Relaxed structures from a DFT study of interstitial H in amorphous In-Ga-Zn oxide (In:Ga:Zn = 1:4:1)

They can include metastable forms and reference structures, such as a clean host or a free molecule. Learned potentials proposed many of the starting structures, and made any amorphous part.

A periodic cell (Ga48HIn12O102Zn12, charge +1), relaxed in r2SCAN:
175
Lattice="12.8856 0 0 0 12.8856 0 0 0 12.8856" pbc="T T T"
In 1.734 3.348 0.143
O 9.671 4.369 0.12
In 11.864 8.254 0.149
O 7.356 3.331 0.247
O 12.187 3.11 0.262
Ga 1.922 7.826 0.259
O 4.577 12.111 0.348
O 3.874 4.041 0.356
Ga 6.339 0.141 0.493
Ga 9.029 2.536 0.591
O 5.786 8.428 0.629
O 8.374 0.743 0.801
Ga 1.788 10.761 0.944
O 5.379 1.644 1.039
O 3.649 6.676 0.958
O 2.865 9.241 1.004
Ga 11.441 11.716 1.039
O 12.366 0.421 1.241
Ga 10.242 5.789 1.305
O 8.177 8.998 1.269
O 12.798 10.436 1.262
Ga 7.33 7.295 1.545
O 0.609 7.504 1.483
Zn 6.405 10.053 1.593
O 1.524 4.596 1.837
Ga 4.36 8.163 1.846
O 6.869 11.831 1.843
In 3.773 0.603 1.905
O 2.131 1.971 1.992
Zn 3.515 5.076 2.028
O 10.938 8.21 2.036
O 9.938 11.347 2.031
O 10.063 2.399 2.137
Ga 11.686 3.227 2.094
O 2.112 12.173 2.063
O 8.768 6.196 2.348
Ga 8.54 12.523 2.273
O 11.522 5.03 2.404
Ga 0.801 0.668 2.515
Zn 9.61 9.505 2.617
O 5.926 6.871 2.698
Zn 0.359 5.988 2.769
O 4.973 9.563 2.849
In 12.609 9.125 3.015
O 12.874 2.405 3.305
Ga 1.655 3.398 3.303
O 6.279 3.735 3.749
O 3.515 3.984 3.687
O 8.353 0.462 3.877
O 4.253 1.136 3.918
O 3.053 6.941 3.876
O 1.572 9.781 3.939
Zn 9.749 1.84 3.974
Ga 9.253 6.777 4.031
O 8.765 8.5 4.015
O 0.233 7.443 4.221
O 0.767 0.128 4.322
O 11.503 10.322 4.32
Ga 4.91 2.78 4.41
O 1.156 4.812 4.482
Ga 6.071 6.758 4.491
O 9.325 3.545 4.832
Ga 2.038 8.169 4.793
In 4.799 10.06 4.774
Ga 1.631 11.455 4.776
Ga 7.6 4.002 4.884
Ga 3.029 5.384 4.933
H 9.46 11.003 4.912
O 11.017 0.845 4.982
O 3.409 11.641 5.024
O 7.751 5.981 5.067
O 10.624 6.197 5.057
Ga 12.718 1.561 5.341
O 6.215 8.407 5.42
O 8.627 10.991 5.411
Ga 7.511 12.611 5.354
Ga 4.661 0.099 5.478
O 5.975 11.594 5.459
O 4.84 5.886 5.63
O 6.239 1.237 5.698
Zn 8.087 9.155 5.682
Ga 12.157 7.173 5.751
O 1.504 2.505 5.892
O 11.896 3.325 5.868
Ga 10.497 4.497 5.947
O 3.555 8.88 5.949
Ga 11.89 10.392 6.063
O 4.324 3.247 6.2
Ga 0.623 4.226 6.293
O 0.859 10.91 6.495
O 1.269 7.904 6.57
O 7.076 3.838 6.663
O 2.379 5.1 6.73
O 11.506 8.653 6.661
In 10.439 0.406 6.889
O 12.445 5.757 6.855
O 8.354 0.286 7.027
Ga 2.925 2.341 7.03
Ga 5.402 4.605 6.984
Ga 8.149 6.15 7.018
O 3.758 0.685 7.068
In 5.132 7.848 7.145
O 8.712 7.917 7.097
O 12.542 0.955 7.262
Zn 7.021 2.008 7.278
O 11.168 11.423 7.385
O 9.527 5.044 7.475
In 2.264 9.637 7.489
O 6.407 6.218 7.691
Ga 1.978 6.6 7.688
Ga 10.338 8.247 8
O 3.946 10.884 8.007
O 10.246 2.088 8.31
O 0.169 3.824 8.296
O 3.514 7.399 8.332
Zn 0.011 12.055 8.253
Ga 12.074 2.321 8.461
O 6.291 9.149 8.475
Ga 3.39 12.55 8.538
Ga 12.162 5.452 8.742
O 5.196 4.233 8.794
Ga 8.033 12.705 8.793
O 2.738 2.409 8.964
O 6.325 12.14 9.021
O 11.03 6.926 9.056
O 9.531 9.515 9.068
Ga 5.375 10.588 9.146
O 1.677 12.681 9.12
O 7.375 1.615 9.228
O 0.938 6.303 9.182
Ga 7.875 8.742 9.384
O 2.066 9.401 9.522
Zn 9.577 5.801 9.716
O 8.04 6.965 9.713
In 9.216 2.78 9.938
Ga 4.049 3.354 9.898
In 6.331 5.726 9.856
O 12.503 10.909 9.891
O 9.326 12.34 9.968
Ga 1.531 1.366 10.099
O 12.546 1.503 10.071
O 11.047 4.464 10.198
Zn 3.42 8.176 10.159
O 4.146 12.86 10.249
Ga 5.906 0.791 10.334
O 8.16 4.49 10.447
In 10.559 10.729 10.482
Ga 1.685 5.668 10.687
O 3.271 4.743 10.767
O 5.025 7.165 10.802
Ga 1.003 10.149 10.786
O 4.628 10.132 10.803
O 5.132 2.378 11.036
O 7.538 9.362 11.132
O 6.923 0.043 11.647
O 2.568 7.018 11.601
Zn 5.765 8.757 11.66
Ga 3.822 11.618 11.653
Zn 8.957 0.106 11.824
O 9.85 1.931 11.763
O 0.623 4.728 11.759
O 1.573 1.611 11.901
O 5.919 5.008 11.922
Ga 11.628 4.614 11.996
O 0.644 8.794 11.97
O 10.307 9.23 11.988
O 2.029 11.234 11.992
In 12.017 1.234 12.107
Ga 4.222 5.874 12.116
O 10.908 12.182 12.188
Ga 7.902 4.91 12.292
Ga 8.648 8.581 12.373
O 11.184 6.321 12.664
O 8.054 6.759 12.737
Ga 5.496 3.151 12.777

A periodic cell (Ga48HIn12O102Zn12, charge +1), relaxed in HSE06:
175
Lattice="12.8856 0 0 0 12.8856 0 0 0 12.8856" pbc="T T T"
In 1.753 3.349 0.139
O 9.64 4.354 0.119
O 12.171 3.106 0.24
O 7.337 3.33 0.241
Ga 1.912 7.839 0.249
In 11.859 8.23 0.158
O 3.882 4.045 0.345
O 4.566 12.116 0.348
Ga 6.324 0.133 0.497
Ga 9.008 2.533 0.594
O 5.793 8.438 0.62
O 8.362 0.745 0.809
O 3.665 6.681 0.943
Ga 1.793 10.777 0.943
O 5.364 1.636 1.026
O 2.856 9.243 1.003
Ga 11.45 11.724 1.049
O 12.374 0.431 1.236
Ga 10.226 5.732 1.298
O 8.179 8.985 1.268
O 12.817 10.462 1.28
Ga 7.337 7.288 1.546
O 0.611 7.499 1.47
Zn 6.413 10.045 1.612
O 1.526 4.593 1.821
Ga 4.36 8.181 1.811
O 6.876 11.827 1.831
In 3.771 0.614 1.909
O 2.137 1.976 2.001
Zn 3.512 5.082 2.012
O 10.972 8.265 2.039
O 9.941 11.362 2.032
O 10.059 2.396 2.131
Ga 11.686 3.209 2.076
O 2.12 12.192 2.053
O 8.789 6.21 2.347
Ga 8.535 12.525 2.275
O 11.522 5.009 2.39
Ga 0.805 0.675 2.518
Zn 9.611 9.509 2.609
O 5.945 6.868 2.696
Zn 0.35 5.994 2.759
O 4.976 9.542 2.854
In 12.619 9.154 3.024
O 12.875 2.406 3.288
Ga 1.642 3.409 3.286
O 3.501 3.996 3.68
O 6.277 3.714 3.754
O 8.363 0.438 3.89
O 4.277 1.142 3.915
O 3.039 6.946 3.896
Zn 9.743 1.833 3.973
Ga 9.249 6.778 4.035
O 8.778 8.5 4.017
O 1.574 9.793 3.953
O 0.226 7.461 4.218
O 0.766 0.137 4.326
O 11.535 10.339 4.34
Ga 4.876 2.804 4.394
O 1.153 4.806 4.473
Ga 6.064 6.761 4.487
O 9.304 3.538 4.829
Ga 2.032 8.18 4.8
In 4.782 10.066 4.763
Ga 1.631 11.466 4.791
Ga 7.585 4.002 4.892
Ga 3.017 5.39 4.929
H 9.454 11.005 4.946
O 11.017 0.869 5.01
O 3.411 11.653 5.011
O 7.746 5.98 5.063
O 10.622 6.19 5.053
Ga 12.718 1.569 5.359
O 6.203 8.4 5.417
O 8.621 10.985 5.438
O 5.971 11.584 5.423
Ga 7.512 12.6 5.371
Ga 4.671 0.101 5.475
O 4.841 5.872 5.614
O 6.256 1.196 5.735
Ga 12.146 7.172 5.738
Zn 8.073 9.149 5.674
O 1.491 2.51 5.913
O 11.892 3.345 5.857
Ga 10.476 4.489 5.93
O 3.565 8.897 5.954
Ga 11.91 10.39 6.08
O 4.317 3.241 6.195
Ga 0.617 4.233 6.287
O 0.875 10.912 6.509
O 1.282 7.927 6.571
O 7.061 3.83 6.662
O 2.373 5.112 6.717
O 11.507 8.649 6.658
In 10.45 0.408 6.903
O 12.481 5.782 6.854
O 8.379 0.268 7.049
Ga 2.923 2.336 7.03
Ga 5.395 4.606 6.974
Ga 8.139 6.16 7.014
O 3.749 0.681 7.063
In 5.133 7.855 7.142
O 8.714 7.918 7.093
O 12.531 0.97 7.285
Zn 7.034 2.002 7.287
O 11.186 11.433 7.385
O 9.514 5.047 7.451
In 2.277 9.637 7.492
O 6.396 6.223 7.676
Ga 1.968 6.607 7.676
Ga 10.339 8.242 7.993
O 3.94 10.889 8.025
O 0.146 3.829 8.286
O 3.51 7.411 8.312
Zn 0.015 12.06 8.271
O 10.247 2.074 8.352
Ga 12.069 2.326 8.493
O 6.291 9.149 8.478
Ga 3.389 12.556 8.54
Ga 12.172 5.46 8.733
O 5.189 4.25 8.786
Ga 8.04 12.695 8.807
O 2.746 2.418 8.964
O 11.026 6.915 9.036
O 6.333 12.136 9.03
O 9.539 9.493 9.079
Ga 5.378 10.59 9.146
O 1.681 12.704 9.126
O 7.383 1.602 9.24
O 0.951 6.292 9.182
Ga 7.878 8.727 9.377
O 2.054 9.402 9.517
Zn 9.579 5.782 9.696
O 8.032 6.945 9.681
In 6.325 5.728 9.844
Ga 4.054 3.365 9.894
O 12.496 10.913 9.915
In 9.197 2.764 9.956
O 9.309 12.296 9.993
Ga 1.546 1.379 10.113
O 12.564 1.528 10.105
Zn 3.412 8.169 10.144
O 11.063 4.475 10.202
O 4.154 12.854 10.246
Ga 5.908 0.784 10.339
O 8.165 4.48 10.442
In 10.56 10.708 10.495
Ga 1.694 5.671 10.69
O 3.28 4.753 10.765
O 5.022 7.16 10.792
Ga 0.999 10.143 10.79
O 4.634 10.136 10.8
O 5.135 2.379 11.02
O 7.547 9.329 11.126
O 2.564 7.027 11.599
Zn 5.766 8.752 11.648
O 6.914 0.042 11.657
Ga 3.827 11.617 11.651
Zn 8.948 0.092 11.837
O 9.831 1.921 11.765
O 0.644 4.729 11.768
O 1.626 1.633 11.902
O 5.92 5.008 11.895
Ga 11.656 4.617 11.983
O 0.625 8.799 11.979
O 10.309 9.206 11.989
O 2.039 11.22 11.988
In 11.987 1.232 12.111
Ga 4.23 5.878 12.106
O 10.912 12.181 12.2
Ga 7.886 4.902 12.281
Ga 8.648 8.567 12.376
O 11.181 6.3 12.682
O 8.05 6.748 12.74
Ga 5.487 3.141 12.766

A periodic cell (Ga48HIn12O102Zn12, charge +1), relaxed in r2SCAN:
175
Lattice="12.8856 0 0 0 12.8856 0 0 0 12.8856" pbc="T T T"
In 1.828 3.341 0.137
O 9.679 4.338 0.136
In 11.875 8.249 0.148
O 12.212 3.081 0.234
Ga 1.933 7.857 0.215
O 7.356 3.339 0.264
O 4.566 12.095 0.334
O 3.942 4.101 0.388
Ga 6.316 0.115 0.492
Ga 9.003 2.533 0.645
O 5.842 8.426 0.603
O 8.368 0.733 0.805
O 3.659 6.707 0.94
Ga 1.774 10.781 0.9
O 5.38 1.629 1.031
O 2.872 9.272 0.967
Ga 11.43 11.689 1.045
O 12.364 0.397 1.214
Ga 10.26 5.748 1.304
O 8.233 9 1.28
O 12.797 10.436 1.286
O 0.637 7.51 1.448
Ga 7.385 7.292 1.572
Zn 6.467 10.028 1.603
O 1.549 4.572 1.847
Ga 4.387 8.198 1.773
O 6.874 11.819 1.84
In 3.766 0.588 1.892
O 2.13 1.954 2.019
O 10.969 8.225 2.039
O 2.088 12.183 2.025
Ga 11.713 3.188 2.079
Zn 3.525 5.136 2.067
O 9.977 11.383 2.13
O 10.089 2.353 2.166
Ga 8.528 12.525 2.286
O 11.56 4.989 2.378
O 8.801 6.165 2.351
Ga 0.793 0.643 2.528
Zn 0.385 5.968 2.699
O 5.965 6.848 2.689
Zn 9.655 9.503 2.707
O 5.005 9.542 2.82
In 12.648 9.097 3.017
O 12.858 2.335 3.301
Ga 1.66 3.358 3.303
O 3.537 3.963 3.682
O 6.337 3.708 3.771
O 8.343 0.498 3.868
O 4.298 1.132 3.888
O 3.032 6.852 3.869
Zn 9.803 1.77 4.024
Ga 9.257 6.738 4.046
O 8.7 8.44 3.989
O 1.514 9.759 4.037
O 0.262 7.369 4.162
O 0.7 0.037 4.348
Ga 4.932 2.774 4.383
O 11.334 10.053 4.382
O 1.162 4.708 4.529
Ga 6.105 6.728 4.484
Ga 2.051 8.113 4.786
In 4.818 10.02 4.751
O 3.476 11.636 4.82
O 9.368 3.43 4.93
Ga 7.647 3.94 4.93
Ga 1.672 11.424 4.913
Ga 3.041 5.321 4.955
O 10.651 6.108 5.001
O 10.947 0.52 5.1
O 7.778 5.927 5.077
O 8.781 11.073 5.335
Ga 10.625 11.43 5.304
Ga 4.705 0.05 5.423
O 6.246 8.39 5.403
O 6.03 11.53 5.436
Ga 7.568 12.567 5.362
Ga 12.75 1.423 5.45
O 4.862 5.858 5.629
H 11.376 9.24 5.641
Zn 8.118 9.269 5.619
O 6.268 1.164 5.695
Ga 12.226 7.039 5.699
O 1.531 2.389 5.938
O 11.894 3.151 5.87
O 3.561 8.82 5.903
Ga 10.564 4.455 5.984
O 4.364 3.202 6.194
Ga 0.646 4.09 6.318
O 11.5 8.582 6.44
O 1.266 7.777 6.551
O 7.09 3.786 6.694
O 2.407 5.022 6.749
O 1.261 11.112 6.697
O 12.365 5.594 6.8
O 3.777 0.589 7.023
Ga 2.994 2.268 7.041
Ga 5.428 4.582 6.984
Ga 8.185 6.185 7.008
O 8.725 7.962 7.03
O 8.373 0.332 7.068
In 5.179 7.843 7.129
O 11.084 11.49 7.118
In 10.444 0.573 7.215
Zn 6.977 1.961 7.276
O 12.553 0.951 7.395
O 9.534 5.042 7.472
In 2.298 9.532 7.496
O 6.441 6.209 7.677
Ga 2.058 6.535 7.688
Ga 10.374 8.314 7.873
O 3.999 10.795 7.985
Zn 0.022 11.855 8.032
O 0.247 3.814 8.309
O 3.542 7.428 8.313
O 10.377 2.191 8.527
O 6.323 9.124 8.484
Ga 3.319 12.43 8.457
Ga 12.234 2.313 8.679
Ga 12.204 5.462 8.73
O 5.21 4.243 8.798
Ga 8.017 12.664 8.803
O 2.812 2.367 8.947
O 11.08 6.986 8.913
O 9.561 9.546 8.992
O 6.335 12.102 9.037
O 7.358 1.586 9.243
O 0.98 6.288 9.163
Ga 5.388 10.552 9.154
O 1.661 12.637 9.157
Ga 7.929 8.734 9.35
O 2.081 9.382 9.533
Zn 9.645 5.814 9.636
O 8.095 6.958 9.664
In 6.362 5.736 9.843
O 12.472 10.876 9.785
Ga 4.072 3.336 9.908
O 9.374 12.372 9.932
In 9.08 2.751 9.988
Ga 1.728 1.263 10.207
O 11.153 4.578 10.191
Zn 3.453 8.19 10.169
O 4.135 12.816 10.191
Ga 5.87 0.752 10.336
O 12.741 1.587 10.305
O 8.204 4.526 10.457
In 10.558 10.704 10.463
Ga 1.726 5.659 10.68
Ga 0.985 10.175 10.73
O 3.318 4.75 10.769
O 5.054 7.17 10.794
O 4.637 10.117 10.815
O 5.19 2.376 11.03
O 7.595 9.356 11.104
O 6.909 0.001 11.644
O 2.584 7.032 11.579
Zn 5.815 8.76 11.636
Ga 3.809 11.621 11.631
Zn 8.907 0.066 11.825
O 9.789 1.911 11.779
O 0.693 4.742 11.802
O 2.169 1.683 11.89
O 5.963 5.018 11.898
Ga 11.709 4.634 11.99
O 0.636 8.844 11.96
O 10.329 9.211 11.963
O 2.002 11.264 11.952
In 11.837 1.222 12.147
Ga 4.263 5.872 12.121
O 10.846 12.138 12.202
Ga 7.918 4.918 12.303
Ga 8.671 8.575 12.378
O 11.21 6.307 12.682
O 8.096 6.761 12.749
Ga 5.504 3.142 12.783

A periodic cell (Ga48HIn12O102Zn12, charge +1), relaxed in HSE06:
175
Lattice="12.8856 0 0 0 12.8856 0 0 0 12.8856" pbc="T T T"
In 1.859 3.348 0.134
O 9.632 4.323 0.148
O 12.189 3.087 0.207
Ga 1.918 7.867 0.2
In 11.867 8.228 0.156
O 7.333 3.327 0.251
O 4.554 12.09 0.338
O 3.957 4.102 0.379
Ga 6.301 0.099 0.498
O 5.841 8.438 0.597
Ga 8.98 2.528 0.651
O 8.356 0.732 0.814
O 3.676 6.708 0.924
Ga 1.776 10.795 0.902
O 5.364 1.613 1.022
O 2.857 9.272 0.966
Ga 11.44 11.699 1.052
O 12.37 0.41 1.205
Ga 10.244 5.693 1.298
O 8.229 8.985 1.277
O 12.815 10.462 1.307
O 0.635 7.505 1.433
Ga 7.388 7.281 1.571
Zn 6.469 10.016 1.625
Ga 4.374 8.218 1.737
O 1.558 4.575 1.831
O 6.883 11.809 1.831
In 3.764 0.594 1.903
O 2.14 1.96 2.017
O 11.001 8.285 2.042
O 2.093 12.201 2.019
Ga 11.711 3.175 2.055
Zn 3.533 5.14 2.053
O 9.979 11.392 2.124
O 10.085 2.35 2.16
Ga 8.525 12.525 2.287
O 11.561 4.972 2.365
O 8.823 6.185 2.35
Ga 0.795 0.657 2.527
Zn 0.378 5.976 2.686
O 5.987 6.837 2.69
Zn 9.648 9.508 2.69
O 5.001 9.516 2.829
In 12.65 9.13 3.033
O 12.864 2.344 3.271
Ga 1.652 3.371 3.283
O 3.53 3.973 3.675
O 6.341 3.682 3.778
O 8.357 0.474 3.879
O 4.315 1.135 3.888
O 3.018 6.862 3.888
Zn 9.799 1.767 4.023
Ga 9.253 6.742 4.05
O 8.721 8.447 3.997
O 1.512 9.772 4.051
O 0.257 7.386 4.158
O 0.705 0.056 4.354
Ga 4.909 2.791 4.373
O 11.368 10.082 4.421
O 1.163 4.7 4.52
Ga 6.102 6.73 4.483
In 4.801 10.022 4.742
Ga 2.044 8.125 4.796
O 3.474 11.643 4.823
O 9.355 3.426 4.931
Ga 7.639 3.943 4.938
Ga 3.03 5.327 4.948
Ga 1.67 11.438 4.925
O 10.65 6.1 4.99
O 10.95 0.527 5.123
O 7.777 5.927 5.075
Ga 10.624 11.436 5.337
Ga 4.713 0.048 5.422
O 6.236 8.387 5.401
O 8.786 11.074 5.374
O 6.028 11.517 5.401
Ga 7.569 12.555 5.374
Ga 12.753 1.424 5.477
O 4.865 5.846 5.613
H 11.392 9.248 5.647
Zn 8.112 9.265 5.618
O 6.281 1.125 5.723
Ga 12.213 7.036 5.681
O 11.891 3.159 5.859
O 3.567 8.837 5.911
O 1.522 2.392 5.96
Ga 10.555 4.452 5.968
O 4.361 3.197 6.189
Ga 0.642 4.096 6.311
O 11.489 8.571 6.43
O 1.276 7.804 6.556
O 7.078 3.779 6.694
O 2.399 5.041 6.733
O 1.264 11.122 6.707
O 12.383 5.608 6.79
O 3.774 0.587 7.024
Ga 2.995 2.264 7.041
Ga 5.423 4.582 6.976
Ga 8.178 6.191 7.009
O 8.725 7.961 7.032
O 8.387 0.326 7.092
In 5.183 7.851 7.126
O 11.08 11.52 7.146
In 10.444 0.595 7.221
Zn 6.988 1.954 7.28
O 12.539 0.971 7.414
O 9.528 5.046 7.451
In 2.302 9.546 7.495
O 6.431 6.212 7.662
Ga 2.059 6.55 7.676
Ga 10.375 8.304 7.87
O 3.991 10.802 8.005
Zn 0.02 11.864 8.045
O 0.229 3.818 8.296
O 3.549 7.432 8.299
O 6.324 9.123 8.485
Ga 3.321 12.44 8.466
O 10.365 2.179 8.567
Ga 12.219 2.328 8.701
Ga 12.22 5.473 8.721
O 5.209 4.254 8.792
Ga 8.022 12.651 8.816
O 2.822 2.378 8.944
O 11.081 6.976 8.897
O 9.57 9.521 9.004
O 6.342 12.093 9.048
O 1 6.276 9.158
Ga 5.39 10.551 9.154
O 1.666 12.663 9.161
O 7.358 1.569 9.257
Ga 7.932 8.715 9.341
O 2.066 9.378 9.523
Zn 9.652 5.788 9.616
O 8.091 6.933 9.628
In 6.36 5.734 9.831
O 12.468 10.88 9.807
Ga 4.079 3.344 9.907
In 9.046 2.721 10.009
O 9.351 12.327 9.963
Ga 1.725 1.287 10.204
O 11.191 4.6 10.193
Zn 3.452 8.19 10.154
O 4.144 12.804 10.196
Ga 5.87 0.739 10.345
O 12.741 1.604 10.323
O 8.216 4.512 10.452
In 10.56 10.684 10.471
Ga 1.745 5.666 10.678
Ga 0.982 10.165 10.732
O 3.333 4.761 10.766
O 5.057 7.163 10.784
O 4.638 10.111 10.81
O 5.194 2.373 11.018
O 7.603 9.319 11.097
O 2.584 7.046 11.574
Zn 5.818 8.751 11.627
Ga 3.813 11.611 11.632
O 6.898 12.879 11.657
Zn 8.899 0.046 11.844
O 9.769 1.898 11.785
O 0.729 4.749 11.812
O 2.2 1.724 11.866
O 5.968 5.016 11.87
Ga 11.755 4.646 11.975
O 0.614 8.845 11.966
O 10.328 9.191 11.966
O 2.01 11.247 11.951
In 11.811 1.224 12.144
Ga 4.278 5.877 12.11
O 10.853 12.136 12.211
Ga 7.902 4.906 12.294
Ga 8.671 8.558 12.381
O 11.206 6.284 12.7
Ga 5.496 3.123 12.774
O 8.086 6.749 12.75

A periodic cell (Ga48HIn12O102Zn12, charge -1), relaxed in r2SCAN:
175
Lattice="12.8856 0 0 0 12.8856 0 0 0 12.8856" pbc="T T T"
In 1.762 3.415 0.006
O 9.733 4.426 0.125
O 12.205 3.106 0.227
O 4.431 12.303 0.22
O 7.37 3.369 0.315
Ga 1.981 7.821 0.25
Ga 6.261 0.067 0.453
O 3.865 3.678 0.544
Ga 9.068 2.559 0.578
O 5.654 7.757 0.568
O 8.522 0.738 0.774
Ga 1.799 10.785 0.866
O 2.826 9.265 1
Ga 11.396 11.679 0.969
O 5.514 1.615 1.107
O 3.474 6.601 1.128
O 12.762 10.378 1.14
Ga 10.194 6.083 1.24
O 12.278 0.391 1.284
O 7.996 8.947 1.327
O 0.569 7.54 1.425
Zn 6.27 10.089 1.46
Ga 7.265 7.192 1.583
O 1.507 4.553 1.819
O 10.759 7.947 1.753
O 9.832 11.21 1.797
In 3.741 0.741 1.85
O 6.801 11.892 1.888
O 2.051 1.97 2.017
Zn 3.53 4.86 1.983
O 2.083 12.205 1.965
Ga 11.685 3.321 2.056
O 10.047 2.522 2.17
O 11.551 5.156 2.153
Ga 4.356 7.822 2.236
Ga 8.529 12.457 2.196
O 8.662 6.071 2.362
Ga 0.771 0.647 2.492
Zn 0.391 5.975 2.705
Zn 9.66 9.404 2.66
O 5.9 6.737 2.847
O 5.046 9.419 2.786
In 12.713 9.075 2.884
O 12.815 2.463 3.305
Ga 1.635 3.393 3.308
O 3.498 4.002 3.76
O 8.487 0.248 3.896
O 4.211 1.231 3.868
Zn 9.735 1.788 3.927
O 3.117 7.07 3.871
O 11.234 10.073 3.903
O 6.205 3.977 4.019
O 8.768 8.346 4.005
O 1.501 9.848 4.006
Ga 9.165 6.603 4.065
O 0.251 7.456 4.181
O 0.802 0.148 4.308
O 1.146 4.876 4.443
Ga 4.945 2.783 4.555
Ga 6.133 6.538 4.624
In 4.929 10.023 4.719
O 3.587 11.638 4.729
Ga 2.038 8.258 4.839
Ga 1.755 11.529 4.839
Ga 3.023 5.433 4.927
O 11.039 0.871 4.962
O 9.246 3.378 4.982
O 10.648 6.056 4.967
Ga 7.572 3.976 5.152
O 7.803 5.908 5.236
Ga 4.757 0.107 5.326
Ga 12.739 1.594 5.3
Ga 7.853 12.198 5.346
O 6.232 8.316 5.415
O 6.129 11.602 5.373
O 6.103 1.427 5.596
Ga 12.07 7.182 5.649
Ga 10.785 10.38 5.628
O 8.911 10.689 5.604
Zn 8.078 8.958 5.686
O 4.792 5.914 5.777
O 1.494 2.56 5.862
O 11.919 3.363 5.852
O 3.619 8.916 5.91
Ga 10.453 4.423 5.956
O 4.256 3.307 6.322
Ga 0.617 4.305 6.275
O 11.298 8.693 6.418
O 1.279 8.004 6.591
O 1.335 11.215 6.62
O 2.32 5.207 6.698
In 10.475 0.474 6.885
O 3.713 0.608 6.92
O 7.012 3.805 6.917
O 12.488 5.89 6.866
O 8.361 0.241 6.95
Ga 2.897 2.271 7.006
O 11.22 11.436 7.059
O 12.575 0.97 7.236
Zn 6.91 1.895 7.236
Ga 5.332 4.614 7.155
In 5.148 7.819 7.152
O 8.746 7.885 7.191
O 9.647 4.951 7.541
Ga 8.273 6.135 7.521
In 2.362 9.67 7.483
Ga 1.931 6.668 7.723
O 6.42 6.201 7.818
Ga 10.42 8.309 7.976
O 4.062 10.895 7.95
Zn 0.086 11.915 7.981
O 10.275 2.112 8.302
O 0.124 3.885 8.264
O 3.529 7.405 8.337
Ga 12.122 2.328 8.431
O 6.359 9.124 8.45
Ga 3.357 12.526 8.437
Ga 12.132 5.501 8.733
Ga 8.069 12.747 8.765
O 2.747 2.279 8.924
O 4.917 4.455 8.969
O 9.578 9.552 9.047
O 6.41 12.098 9.046
O 11.137 7.06 9.091
Ga 5.442 10.572 9.112
O 1.67 12.597 9.133
O 7.341 1.61 9.159
O 0.973 6.274 9.252
Ga 7.945 8.686 9.34
O 2.121 9.371 9.491
O 8.25 6.857 9.564
O 12.491 10.798 9.728
In 9.33 3.042 9.87
O 9.377 12.394 9.921
O 12.56 1.564 10.05
Ga 3.922 3.316 9.988
In 6.339 5.74 9.965
O 4.166 0.009 10.143
Ga 1.525 1.285 10.096
Zn 3.551 8.239 10.146
O 11.017 4.56 10.234
Ga 5.924 0.816 10.301
O 8.035 4.49 10.536
Zn 9.917 6.317 10.459
In 10.582 10.779 10.457
Ga 1.001 10.116 10.686
O 4.579 10.154 10.719
Ga 1.705 5.7 10.81
O 5.257 7.391 10.781
O 5.163 2.405 11.036
O 2.717 4.194 10.99
O 7.64 9.246 11.092
Ga 3.768 11.664 11.539
O 6.942 0.095 11.642
O 2.826 6.991 11.617
O 9.854 2.026 11.7
Zn 8.973 0.214 11.754
O 0.714 8.677 11.835
O 1.482 1.539 11.919
Zn 5.846 9.075 11.864
O 1.983 11.226 11.897
O 0.511 5.127 12.038
O 10.302 9.336 12.02
In 12.063 1.238 12.099
Ga 11.592 4.641 12.067
O 5.826 5.088 12.054
O 10.986 12.217 12.102
O 10.924 6.468 12.273
Ga 7.928 4.91 12.357
Ga 4.648 6.507 12.413
Ga 8.666 8.645 12.484
Ga 5.505 3.115 12.818
O 8.181 6.751 12.767
H 5.981 10.432 12.797
In 11.899 8.252 12.875
